Relaxed structures from a DFT study of Ti on Ni's site at the antiphase boundary on (112) in NiAl (Pm-3m)

They can include metastable forms and reference structures, such as a clean host or a free molecule. Learned potentials proposed many of the starting structures, and made any amorphous part.

A guest at one site (Al84Ni83Ti), relaxed in r2SCAN:
168
Lattice="8.1003 0 0 0 9.9208 0 -2.0251 -2.4997 24.6949" pbc="T T T"
Al 2.025 0.831 0.503
Al 6.075 0.829 0.505
Ni 2.025 3.314 0.508
Ni 6.075 3.31 0.506
Al 2.027 5.792 0.502
Al 6.074 5.79 0.504
Ni 2.025 8.271 0.506
Ni 6.075 8.27 0.508
Ni 4.05 1.645 1.675
Ni 0 1.653 1.67
Al 0 4.131 1.669
Al 4.051 4.127 1.674
Ni 0 6.61 1.665
Ni 4.05 6.609 1.672
Al 0 9.092 1.667
Al 4.05 9.088 1.674
Ni 2.024 -0.01 2.838
Ni 6.077 -0.011 2.838
Al 2.027 2.47 2.836
Al 6.074 2.469 2.837
Ni 2.027 4.953 2.834
Ni 6.074 4.952 2.835
Al 2.027 7.431 2.836
Al 6.074 7.43 2.837
Al 0 0.813 4
Al 4.051 0.804 4.009
Ni 0 3.29 3.995
Ni 4.051 3.279 4.007
Al 0 5.776 3.995
Al 4.05 5.766 4.009
Ni 4.05 8.241 4.01
Ni 0 8.256 3.99
Ni 2.022 1.634 5.17
Ni 6.079 1.633 5.171
Al 2.028 4.117 5.162
Al 6.073 4.116 5.163
Ni 2.025 6.595 5.171
Ni 6.076 6.595 5.173
Al 2.025 9.075 5.168
Al 6.075 9.074 5.169
Ni 0 0.002 6.337
Ni 4.05 -0.037 6.345
Al 4.051 2.441 6.345
Al 0 2.461 6.336
Ni 4.051 4.93 6.349
Ni 0 4.951 6.313
Al 0 7.427 6.325
Al 4.05 7.403 6.357
Al 2.023 0.793 7.502
Al 6.076 0.792 7.503
Ni 2.035 3.285 7.475
Ni 6.067 3.284 7.476
Al 2.031 5.763 7.51
Al 6.07 5.762 7.512
Ni 2.019 8.239 7.486
Ni 6.081 8.236 7.486
Al 0.001 4.124 8.606
Al 0 -0.859 8.666
Ni 0 1.646 8.723
Ni 4.049 1.569 8.705
Al 4.051 4.07 8.69
Ni 0.001 6.619 8.66
Al 4.05 9.01 8.682
Ni 4.05 6.53 8.752
Ni 2.015 -0.024 9.803
Ni 6.082 -0.029 9.801
Al 2.092 2.464 9.784
Al 6.007 2.459 9.783
Ni 1.971 4.931 9.828
Ni 6.131 4.928 9.831
Al 2.029 7.474 9.826
Al 6.073 7.471 9.826
Al 4.05 0.575 10.969
Al -0.004 0.66 10.979
Al 4.051 5.552 10.98
Al 0.001 5.875 10.961
Ni 4.051 3.075 11.138
Ni 4.051 8.014 11.11
Ni 0.001 8.205 11.076
Ti -0.002 3.324 11.209
Ni 2.065 -0.677 12.301
Ni 6.036 -0.676 12.301
Ni 2.025 4.3 12.294
Ni 6.075 4.298 12.299
Al 2.089 1.779 12.4
Al 6.011 1.779 12.401
Al 2.071 6.783 12.417
Al 6.031 6.782 12.417
Al 0 -0.027 13.532
Ni 0 2.489 13.519
Ni 0.001 7.458 13.53
Al 4.05 -0.01 13.575
Ni 4.05 2.496 13.636
Al 4.049 4.943 13.584
Al 0 4.986 13.559
Ni 4.051 7.475 13.61
Ni 2.017 0.865 14.679
Ni 6.083 0.865 14.679
Al 2.01 3.364 14.69
Al 6.09 3.364 14.691
Ni 2.034 5.843 14.679
Ni 6.066 5.843 14.679
Al 2.017 8.325 14.699
Al 6.084 8.325 14.699
Ni 0 -0.782 15.869
Ni 4.05 -0.814 15.898
Al 0 1.688 15.871
Al 4.05 1.667 15.884
Ni 4.049 4.141 15.896
Ni 0 4.168 15.896
Al 4.05 6.633 15.885
Al 0 6.651 15.856
Al 2.023 0.027 17.035
Al 6.077 0.027 17.035
Ni 2.023 2.505 17.035
Ni 6.077 2.504 17.034
Al 2.022 4.99 17.032
Al 6.078 4.99 17.031
Ni 2.025 7.465 17.034
Ni 6.075 7.466 17.034
Al 0 -1.631 18.199
Al 4.05 -1.642 18.211
Ni 0 0.848 18.201
Ni 4.05 0.84 18.205
Al 0 3.329 18.209
Al 4.05 3.318 18.212
Ni 0 5.815 18.203
Ni 4.05 5.79 18.205
Ni 2.026 -0.812 19.372
Ni 6.074 -0.812 19.371
Al 2.024 1.668 19.37
Al 6.077 1.668 19.37
Ni 2.028 4.153 19.374
Ni 6.073 4.153 19.373
Al 2.026 6.629 19.368
Al 6.074 6.629 19.367
Al 0 0.01 20.535
Al 4.05 0.008 20.538
Ni 0 2.492 20.534
Ni 4.05 2.486 20.537
Al 0 4.971 20.536
Al 4.05 4.968 20.54
Ni 0 7.447 20.527
Ni 4.05 7.448 20.538
Al 2.024 -1.651 21.703
Al 6.076 -1.651 21.702
Ni 2.025 0.828 21.704
Ni 6.075 0.83 21.703
Al 2.024 3.309 21.703
Al 6.076 3.31 21.702
Ni 2.027 5.791 21.703
Ni 6.074 5.792 21.7
Ni 0 -0.831 22.863
Ni 4.05 -0.831 22.869
Al 0 1.65 22.868
Al 4.05 1.648 22.869
Ni 0 4.13 22.866
Ni 4.05 4.128 22.867
Al 0 6.611 22.867
Al 4.05 6.61 22.87
Al 2.024 -0.012 24.036
Al 6.077 -0.01 24.033
Ni 2.025 2.467 24.036
Ni 6.075 2.471 24.036
Al 2.025 4.95 24.034
Al 6.075 4.952 24.031
Ni 2.025 7.43 24.036
Ni 6.076 7.432 24.035

A guest at one site (Al84Ni83Ti), relaxed in r2SCAN:
168
Lattice="8.1003 0 0 0 9.9208 0 -2.0251 -2.4997 24.6949" pbc="T T T"
Al 2.025 0.824 0.502
Al 6.076 0.823 0.505
Ni 2.025 3.303 0.503
Ni 6.075 3.303 0.504
Al 2.026 5.784 0.499
Al 6.075 5.783 0.503
Ni 2.025 8.266 0.501
Ni 6.075 8.263 0.504
Ni 0 1.644 1.667
Ni 4.05 1.644 1.665
Al -0.001 4.122 1.669
Al 4.051 4.123 1.668
Ni 0.001 6.6 1.666
Ni 4.049 6.601 1.667
Al -0.001 9.083 1.666
Al 4.052 9.083 1.665
Ni 2.025 -0.019 2.83
Ni 6.076 -0.022 2.839
Al 2.025 2.461 2.833
Al 6.076 2.459 2.837
Ni 2.025 4.943 2.831
Ni 6.075 4.939 2.841
Al 2.025 7.42 2.828
Al 6.075 7.418 2.832
Al 0.001 0.802 3.997
Al 4.05 0.802 3.996
Ni 0.002 3.277 3.999
Ni 4.049 3.277 3.998
Al 0 5.758 4.001
Al 4.05 5.759 4.001
Ni 0.004 8.233 3.989
Ni 4.046 8.235 3.988
Ni 2.025 1.629 5.173
Ni 6.076 1.618 5.175
Al 2.025 4.107 5.158
Al 6.076 4.096 5.171
Ni 2.025 6.6 5.171
Ni 6.075 6.583 5.172
Al 2.025 9.068 5.154
Al 6.076 9.059 5.158
Ni 0 -0.038 6.314
Ni 4.051 -0.037 6.311
Al 4.054 2.439 6.349
Ni 0.003 4.913 6.326
Ni 4.048 4.915 6.325
Al 0 7.394 6.33
Al 4.049 7.395 6.329
Al -0.002 2.438 6.35
Al 2.026 0.807 7.479
Al 6.075 0.792 7.494
Ni 6.075 3.244 7.516
Ni 2.026 3.289 7.481
Al 2.025 5.745 7.481
Al 6.075 5.732 7.489
Ni 6.073 8.219 7.479
Ni 2.023 8.259 7.495
Al -0.035 9.003 8.641
Al 4.08 9.006 8.639
Al -0.008 4.066 8.682
Al 4.059 4.068 8.682
Ni -0.021 6.531 8.682
Ni 4.07 6.534 8.68
Ni 0.028 1.578 8.758
Ni 4.023 1.581 8.756
Ni 6.07 -0.085 9.724
Al 6.075 2.505 9.842
Al 2.029 2.611 9.834
Ni 6.075 4.95 9.789
Ni 2.026 4.954 9.79
Al 2.024 7.316 9.75
Al 6.075 7.431 9.825
Ti 2.022 -0.036 10.066
Al -0.012 5.627 10.975
Al 4.063 5.633 10.975
Al -0.236 0.702 11.062
Al 4.279 0.71 11.063
Ni -0.01 3.137 11.114
Ni 4.066 3.148 11.118
Ni 0.056 8.144 11.055
Ni 3.994 8.148 11.053
Ni 6.074 -0.603 12.302
Ni 2.024 4.337 12.277
Ni 6.08 4.383 12.273
Ni 2.026 -0.647 12.393
Al 2.025 1.819 12.365
Al 2.024 6.821 12.372
Al 6.077 6.832 12.404
Al 6.076 1.941 12.49
Al 4.051 4.948 13.545
Al 0.001 4.951 13.548
Al -0.003 0 13.594
Al 4.053 -0.001 13.594
Ni 0.016 2.507 13.604
Ni 4.034 2.504 13.604
Ni 0.008 7.478 13.556
Ni 4.043 7.474 13.554
Ni 2.026 5.849 14.641
Ni 2.025 0.893 14.687
Ni 6.075 0.887 14.701
Al 2.025 3.378 14.684
Al 6.075 3.391 14.717
Ni 6.075 5.849 14.66
Al 2.026 8.321 14.733
Al 6.075 8.333 14.697
Ni -0.004 -0.793 15.901
Ni 4.054 -0.793 15.902
Al 0.002 1.694 15.884
Al 4.048 1.693 15.884
Ni 0.001 4.172 15.88
Ni 4.049 4.171 15.879
Al 0.001 6.652 15.857
Al 4.049 6.652 15.857
Al 2.025 0.034 17.042
Al 6.075 0.031 17.043
Ni 2.025 2.513 17.035
Ni 6.075 2.506 17.048
Al 2.026 4.998 17.02
Al 6.075 4.997 17.026
Ni 2.025 7.466 17.04
Ni 6.075 7.468 17.033
Al 0.001 -1.634 18.211
Al 4.05 -1.634 18.211
Ni -0.001 0.849 18.208
Ni 4.052 0.85 18.209
Al 0.001 3.331 18.205
Al 4.049 3.332 18.205
Ni 0.001 5.807 18.189
Ni 4.049 5.807 18.19
Ni 2.025 -0.8 19.38
Ni 6.076 -0.804 19.378
Al 2.025 1.674 19.37
Al 6.075 1.674 19.374
Ni 2.025 4.155 19.367
Ni 6.075 4.159 19.369
Al 2.025 6.633 19.368
Al 6.075 6.633 19.366
Al 0 0.012 20.539
Al 4.05 0.012 20.54
Ni 0 2.494 20.533
Ni 4.05 2.493 20.534
Al 0 4.974 20.532
Al 4.049 4.974 20.532
Ni -0.001 7.452 20.537
Ni 4.051 7.451 20.537
Al 2.025 -1.65 21.702
Al 6.075 -1.65 21.702
Ni 2.025 0.832 21.704
Ni 6.075 0.832 21.704
Al 2.025 3.312 21.699
Al 6.075 3.313 21.7
Ni 2.025 5.793 21.7
Ni 6.075 5.792 21.7
Ni 0 -0.832 22.869
Ni 4.05 -0.834 22.868
Al 0 1.65 22.867
Al 4.05 1.649 22.867
Ni 0 4.129 22.862
Ni 4.05 4.129 22.863
Al 0 6.608 22.867
Al 4.05 6.607 22.868
Al 2.026 -0.013 24.032
Al 6.074 -0.013 24.033
Ni 2.026 2.466 24.03
Ni 6.075 2.466 24.032
Al 2.025 4.947 24.031
Al 6.075 4.946 24.03
Ni 2.025 7.429 24.032
Ni 6.076 7.428 24.031

A guest at one site (Al84Ni83Ti), relaxed in r2SCAN:
168
Lattice="8.1003 0 0 0 9.9208 0 -2.0251 -2.4997 24.6949" pbc="T T T"
Al 2.026 0.841 0.5
Al 6.075 0.842 0.499
Ni 2.026 3.324 0.496
Ni 6.074 3.326 0.496
Al 2.027 5.803 0.5
Al 6.074 5.804 0.499
Ni 2.022 8.281 0.505
Ni 6.078 8.282 0.504
Ni 0.001 1.673 1.667
Ni 4.05 1.675 1.668
Al 0 4.157 1.659
Al 4.05 4.158 1.665
Ni 0 6.633 1.66
Ni 4.05 6.638 1.682
Al 0 9.112 1.67
Al 4.051 9.114 1.669
Ni 2.017 0.026 2.836
Ni 6.083 0.025 2.837
Al 2.026 2.509 2.825
Al 6.075 2.509 2.824
Ni 2.023 4.988 2.837
Ni 6.079 4.988 2.836
Al 2.021 7.466 2.839
Al 6.079 7.466 2.839
Al 0 0.857 4.008
Al 4.05 0.854 3.988
Ni 0 3.338 3.984
Ni 4.05 3.335 3.994
Al 0 5.825 3.997
Al 4.05 5.815 4.013
Ni 0 8.315 4.027
Ni 4.05 8.288 4.004
Ni 2.037 1.694 5.144
Ni 6.064 1.694 5.144
Al 2.03 4.176 5.173
Al 6.071 4.176 5.173
Ni 2.017 6.653 5.175
Ni 6.084 6.652 5.176
Al 2.019 9.126 5.168
Al 6.083 9.125 5.168
Ni 4.051 0.019 6.292
Al 4.05 2.531 6.344
Al 0 2.555 6.284
Ni 0 5.039 6.321
Ni 0 0.071 6.409
Ni 4.05 4.985 6.36
Al 0.001 7.486 6.367
Al 4.051 7.471 6.351
Al 2.12 0.862 7.45
Al 5.982 0.862 7.451
Ni 2.006 3.339 7.535
Ni 6.095 3.339 7.536
Al 2.029 5.856 7.511
Al 6.071 5.856 7.511
Ni 2.039 8.317 7.508
Ni 6.064 8.317 7.508
Al 4.051 -0.773 8.7
Al 4.05 4.22 8.687
Al 0 4.255 8.669
Ni 4.05 6.697 8.741
Al 0.001 9.004 8.733
Ti 0.001 1.673 8.823
Ni 4.05 1.744 8.751
Ni 0 6.637 8.788
Ni 2.012 0.207 9.788
Ni 6.089 0.204 9.786
Ni 2.041 5.175 9.814
Ni 6.057 5.173 9.814
Al 2.143 2.759 9.936
Al 5.958 2.755 9.935
Al 2.041 7.633 9.877
Al 6.06 7.631 9.877
Al 4.052 0.711 10.999
Al -0.001 5.464 11.029
Al 4.049 5.674 11.006
Al 0 0.395 11.119
Ni 0.001 2.936 11.072
Ni 4.051 8.162 11.123
Ni 4.052 3.173 11.249
Ni 0 7.874 11.185
Ni 6.133 4.246 12.25
Ni 1.984 -0.719 12.261
Ni 6.117 -0.719 12.26
Ni 1.969 4.247 12.25
Al 1.989 1.751 12.387
Al 6.112 1.751 12.388
Al 1.985 6.709 12.386
Al 6.114 6.708 12.386
Al 4.05 -0.144 13.512
Al 4.051 4.811 13.508
Ni 4.049 7.32 13.524
Al 0 -0.087 13.629
Ni 0 2.435 13.594
Ni 4.051 2.351 13.576
Al 0 4.879 13.585
Ni -0.001 7.408 13.618
Ni 2.044 0.792 14.658
Ni 6.056 0.791 14.658
Al 2.03 3.284 14.676
Al 6.071 3.284 14.677
Ni 2.043 5.75 14.651
Ni 6.057 5.752 14.654
Al 2.038 8.241 14.681
Al 6.061 8.241 14.681
Al 4.049 6.565 15.843
Ni -0.001 -0.898 15.893
Ni 4.05 -0.876 15.858
Al 0 1.6 15.867
Al 4.05 1.602 15.864
Ni 0 4.072 15.883
Ni 4.05 4.081 15.858
Al 0 6.554 15.869
Al 2.027 -0.042 17.021
Al 6.072 -0.042 17.021
Ni 2.029 2.435 17.022
Ni 6.071 2.435 17.023
Al 2.028 4.919 17.016
Al 6.072 4.918 17.016
Ni 2.031 7.392 17.022
Ni 6.069 7.39 17.02
Al -0.001 -1.699 18.203
Al 4.05 -1.685 18.191
Ni -0.001 0.781 18.189
Ni 4.05 0.796 18.192
Al 0 3.263 18.199
Al 4.05 3.276 18.192
Ni -0.001 5.737 18.19
Ni 4.05 5.759 18.183
Ni 2.027 -0.849 19.368
Ni 6.073 -0.85 19.368
Al 2.024 1.627 19.358
Al 6.076 1.627 19.359
Ni 2.025 4.112 19.363
Ni 6.075 4.112 19.363
Al 2.025 6.587 19.358
Al 6.075 6.587 19.358
Al -0.001 -0.023 20.527
Al 4.05 -0.018 20.527
Ni -0.001 2.455 20.53
Ni 4.05 2.465 20.522
Al 0 4.937 20.529
Al 4.049 4.943 20.524
Ni 0 7.416 20.53
Ni 4.05 7.423 20.523
Al 2.025 -1.672 21.697
Al 6.075 -1.672 21.696
Ni 2.023 0.808 21.692
Ni 6.076 0.811 21.7
Al 2.025 3.29 21.693
Al 6.075 3.291 21.692
Ni 2.024 5.772 21.695
Ni 6.076 5.77 21.694
Ni -0.001 -0.842 22.86
Ni 4.051 -0.84 22.856
Al 0.002 1.639 22.861
Al 4.048 1.641 22.858
Ni 0.001 4.117 22.86
Ni 4.05 4.119 22.856
Al 0 6.599 22.865
Al 4.049 6.6 22.862
Al 2.026 -0.01 24.027
Al 6.075 -0.011 24.029
Ni 2.025 2.471 24.025
Ni 6.076 2.466 24.02
Al 2.026 4.951 24.032
Al 6.075 4.95 24.026
Ni 2.025 7.431 24.03
Ni 6.075 7.431 24.029

A guest at one site (Al84Ni83Ti, net moment 1.5 μB), relaxed in r2SCAN:
168
Lattice="8.1003 0 0 0 9.9208 0 -2.0251 -2.4997 24.6949" pbc="T T T"
Al 2.024 0.733 0.507
Al 6.075 0.828 0.503
Ti 2.026 3.318 0.504
Ni 6.075 3.32 0.516
Al 6.076 5.808 0.514
Al 2.027 5.903 0.513
Ni 2.025 8.278 0.514
Ni 6.075 8.279 0.514
Ni 0.018 1.697 1.671
Ni 4.031 1.698 1.672
Al -0.088 4.194 1.748
Al 4.139 4.196 1.747
Ni -0.011 6.656 1.699
Ni 4.063 6.659 1.699
Al -0.006 9.117 1.687
Al 4.057 9.118 1.687
Ni 6.076 0.062 2.835
Ni 2.026 4.963 2.842
Ni 2.026 0.006 2.879
Al 6.075 2.508 2.871
Ni 6.076 5.022 2.901
Al 2.026 7.465 2.868
Al 6.076 7.488 2.865
Al 2.024 2.467 2.966
Al -0.006 0.852 4.039
Al 4.056 0.852 4.039
Al 0.005 5.826 4.047
Al 4.046 5.826 4.047
Ni 0.003 8.298 4.029
Ni 4.048 8.299 4.028
Ni -0.011 3.335 4.06
Ni 4.061 3.335 4.059
Ni 2.025 1.672 5.239
Ni 6.075 1.694 5.21
Al 2.025 4.164 5.213
Al 6.075 4.176 5.215
Ni 2.026 6.625 5.194
Ni 6.076 6.66 5.203
Al 2.025 9.118 5.207
Al 6.075 9.137 5.193
Ni 0.003 0.036 6.378
Ni 4.047 0.037 6.378
Al -0.001 2.508 6.391
Al 4.052 2.509 6.391
Ni 0.005 4.999 6.382
Ni 4.046 5.001 6.382
Al 0.002 7.473 6.376
Al 4.049 7.474 6.376
Al 6.075 0.867 7.541
Ni 2.025 3.344 7.534
Ni 6.075 3.354 7.524
Al 2.025 5.824 7.542
Al 6.075 5.831 7.538
Ni 2.025 8.302 7.53
Ni 6.076 8.313 7.514
Al 2.025 0.858 7.556
Al 0 -0.826 8.716
Al 4.05 -0.825 8.716
Al 0 4.134 8.718
Al 4.051 4.135 8.717
Ni 0.004 6.628 8.743
Ni 4.046 6.628 8.743
Ni 0 1.665 8.753
Ni 4.05 1.665 8.753
Ni 2.025 0.069 9.841
Ni 6.075 0.066 9.824
Ni 2.025 5.026 9.828
Ni 6.075 5.029 9.819
Al 6.075 7.54 9.845
Al 2.025 2.58 9.856
Al 6.075 2.581 9.851
Al 2.025 7.539 9.855
Al -0.005 0.678 11
Al 4.055 0.679 11.002
Al -0.002 5.641 10.995
Al 4.052 5.64 10.996
Ni -0.001 3.145 11.118
Ni 4.05 3.146 11.119
Ni -0.002 8.109 11.116
Ni 4.052 8.108 11.115
Ni 2.025 -0.665 12.276
Ni 6.074 -0.654 12.27
Ni 2.025 4.299 12.269
Ni 6.075 4.309 12.262
Al 2.024 1.804 12.385
Al 6.076 1.815 12.386
Al 2.025 6.766 12.386
Al 6.075 6.775 12.384
Al 0 -0.091 13.533
Al 4.049 -0.092 13.536
Al -0.001 4.871 13.528
Al 4.05 4.869 13.53
Ni 0.001 2.421 13.563
Ni 4.048 2.417 13.558
Ni 0.001 7.382 13.558
Ni 4.049 7.382 13.56
Ni 2.024 0.822 14.639
Ni 6.075 0.823 14.637
Ni 2.025 5.78 14.638
Ni 6.075 5.783 14.636
Al 2.027 3.314 14.664
Al 6.073 3.315 14.663
Al 2.025 8.273 14.669
Al 6.075 8.274 14.668
Al -0.001 1.62 15.84
Al 4.05 1.619 15.842
Ni 0 4.096 15.848
Al 0 6.581 15.839
Al 4.05 6.579 15.845
Ni 0 -0.861 15.858
Ni 4.05 -0.865 15.861
Ni 4.05 4.097 15.855
Al 2.026 -0.027 17
Al 6.074 -0.027 17
Ni 2.026 2.448 16.996
Ni 6.074 2.449 16.996
Al 2.026 4.935 17.001
Al 6.074 4.935 17
Ni 2.022 7.405 17.005
Ni 6.078 7.406 17.005
Al 0 -1.683 18.177
Al 4.05 -1.688 18.18
Ni 0 0.799 18.165
Ni 4.05 0.793 18.174
Al 0 3.283 18.164
Al 4.05 3.277 18.178
Ni 0 5.762 18.167
Ni 4.049 5.754 18.183
Ni 6.08 -0.851 19.342
Ni 2.021 -0.849 19.342
Al 2.027 1.631 19.331
Al 6.074 1.631 19.331
Ni 2.022 4.114 19.345
Ni 6.078 4.114 19.345
Al 2.023 6.587 19.345
Al 6.077 6.587 19.345
Al 0 -0.021 20.5
Al 4.051 -0.033 20.497
Ni 4.05 2.448 20.507
Ni 0 2.471 20.476
Al 0 4.945 20.507
Al 4.05 4.927 20.52
Ni 0 7.437 20.525
Ni 4.05 7.404 20.512
Al 2.021 -1.691 21.67
Al 6.08 -1.691 21.671
Ni 2.038 0.797 21.654
Ni 6.064 0.797 21.655
Al 2.032 3.284 21.678
Al 6.069 3.283 21.678
Ni 2.022 5.755 21.684
Ni 6.078 5.754 21.684
Al 0.001 1.67 22.741
Ni 4.051 -0.89 22.81
Al 4.051 1.625 22.846
Ni 0 4.128 22.836
Ni 0.001 -0.827 22.872
Ni 4.051 4.072 22.878
Al 0 6.589 22.85
Al 4.05 6.565 22.851
Al 2.118 -0.062 23.968
Al 5.983 -0.064 23.969
Ni 2.007 2.436 24.044
Ni 6.095 2.435 24.043
Al 2.032 4.937 24.028
Al 6.069 4.937 24.029
Ni 2.037 7.397 24.016
Ni 6.062 7.395 24.015

A guest at one site (Al84Ni83Ti, net moment 1.6 μB), relaxed in r2SCAN:
168
Lattice="8.1003 0 0 0 9.9208 0 -2.0251 -2.4997 24.6949" pbc="T T T"
Al 2.018 0.852 0.517
Al 6.082 0.852 0.517
Ni 2.042 3.353 0.506
Ni 6.056 3.354 0.506
Ni 2.013 8.313 0.534
Ni 6.089 8.316 0.534
Al 1.936 5.85 0.577
Al 6.165 5.852 0.576
Ni 0 1.715 1.665
Ni 4.05 1.66 1.706
Al 0 4.163 1.701
Ni 4.05 6.615 1.671
Ni 0 6.676 1.731
Al 0 9.143 1.697
Al 4.05 9.12 1.698
Al 4.049 4.122 1.801
Ni 2.028 0.036 2.865
Ni 6.073 0.037 2.865
Al 2.019 2.505 2.868
Al 6.081 2.506 2.868
Ni 2.012 4.993 2.895
Ni 6.087 4.993 2.894
Al 2.03 7.479 2.876
Al 6.071 7.48 2.876
Al 4.05 0.845 4.042
Al 0 0.864 4.028
Ni 0 3.338 4.034
Al 4.05 5.812 4.049
Ni 0 8.303 4.029
Ni 4.05 8.271 4.017
Ni 4.05 3.315 4.065
Al 0 5.824 4.051
Ni 2.028 1.687 5.209
Ni 6.072 1.687 5.208
Al 2.023 4.165 5.212
Al 6.077 4.166 5.211
Ni 2.03 6.65 5.211
Ni 6.071 6.651 5.211
Al 2.028 9.13 5.197
Al 6.073 9.131 5.197
Ni 0.001 0.04 6.363
Ni 4.05 0.033 6.381
Al 0 2.512 6.378
Al 4.05 2.505 6.393
Ni 0 5.002 6.375
Ni 4.05 4.996 6.384
Al 0 7.476 6.377
Al 4.05 7.471 6.38
Al 2.024 0.864 7.539
Al 6.077 0.865 7.538
Ni 2.024 3.347 7.531
Ni 6.077 3.347 7.53
Al 2.024 5.826 7.54
Al 6.076 5.827 7.54
Ni 2.028 8.31 7.521
Ni 6.073 8.311 7.521
Al 0 -0.825 8.709
Al 4.05 -0.827 8.715
Ni 0 1.666 8.744
Al 0 4.135 8.713
Al 4.05 4.132 8.717
Ni 0 6.627 8.74
Ni 4.05 6.624 8.743
Ni 4.05 1.665 8.751
Ni 2.025 0.066 9.824
Ni 6.076 0.067 9.822
Ni 2.025 5.026 9.822
Ni 6.074 5.028 9.823
Al 2.024 7.538 9.846
Al 6.076 7.539 9.848
Al 2.023 2.577 9.851
Al 6.077 2.578 9.853
Al -0.001 0.677 10.996
Al 4.051 0.674 10.998
Al 0 5.638 10.992
Al 4.05 5.637 10.995
Ni 0.001 3.145 11.116
Ni 4.049 3.142 11.112
Ni 0.001 8.105 11.112
Ni 4.049 8.103 11.11
Ni 2.026 -0.661 12.267
Ni 6.074 -0.663 12.265
Ni 2.026 4.299 12.265
Ni 6.074 4.296 12.261
Al 2.026 1.805 12.382
Al 6.076 1.803 12.385
Al 2.025 6.768 12.379
Al 6.076 6.765 12.381
Al -0.001 -0.097 13.529
Al 4.051 -0.096 13.531
Al -0.002 4.863 13.524
Al 4.052 4.864 13.525
Ni 0.001 2.414 13.554
Ni 4.05 2.416 13.554
Ni 0 7.375 13.555
Ni 4.051 7.375 13.553
Ni 2.025 0.818 14.634
Ni 6.075 0.814 14.637
Ni 2.025 5.776 14.626
Ni 6.075 5.775 14.633
Al 2.025 3.309 14.66
Al 6.076 3.307 14.664
Al 2.025 8.269 14.662
Al 6.075 8.266 14.668
Al -0.001 1.615 15.837
Al 4.051 1.616 15.837
Ni -0.002 4.095 15.847
Ni 4.051 4.095 15.846
Al -0.001 6.577 15.838
Al 4.052 6.578 15.838
Ni 0.003 -0.869 15.855
Ni 4.048 -0.869 15.856
Al 2.025 -0.03 16.997
Al 6.075 -0.034 17
Ni 2.025 2.446 16.993
Ni 6.075 2.439 17.002
Al 2.025 4.937 16.984
Al 6.075 4.93 16.999
Ni 2.025 7.409 16.996
Ni 6.075 7.401 17.014
Al 0.002 -1.689 18.18
Al 4.048 -1.688 18.18
Ni 0.005 0.791 18.166
Ni 4.045 0.792 18.165
Al -0.002 3.275 18.165
Al 4.052 3.276 18.165
Ni 0.003 5.754 18.169
Ni 4.047 5.755 18.168
Ni 6.075 -0.862 19.348
Al 2.025 1.629 19.328
Al 6.076 1.617 19.326
Ni 2.025 4.126 19.312
Ni 6.075 4.103 19.343
Al 2.025 6.596 19.335
Al 6.075 6.578 19.349
Ni 2.025 -0.829 19.36
Al 0.004 -0.039 20.501
Al 4.045 -0.038 20.501
Ni -0.012 2.448 20.483
Ni 4.063 2.449 20.482
Al -0.006 4.935 20.509
Al 4.056 4.936 20.509
Ni 0.003 7.405 20.512
Ni 4.047 7.406 20.512
Ni 6.075 0.766 21.646
Al 2.026 3.32 21.576
Al 2.025 -1.678 21.679
Al 6.075 -1.702 21.68
Ni 2.025 0.826 21.706
Al 6.075 3.278 21.676
Ni 6.075 5.727 21.712
Ni 2.025 5.781 21.671
Ni -0.013 -0.874 22.843
Ni 4.063 -0.872 22.843
Al -0.089 1.589 22.801
Al 4.14 1.592 22.8
Ni 0.02 4.088 22.87
Ni 4.033 4.089 22.871
Al -0.007 6.589 22.86
Al 4.057 6.59 22.86
Al 2.024 -0.114 24.031
Al 6.075 -0.019 24.03
Ti 2.025 2.471 24.036
Ni 6.075 2.471 24.036
Al 6.076 4.961 24.041
Al 2.026 5.056 24.041
Ni 2.025 7.431 24.036
Ni 6.075 7.431 24.036
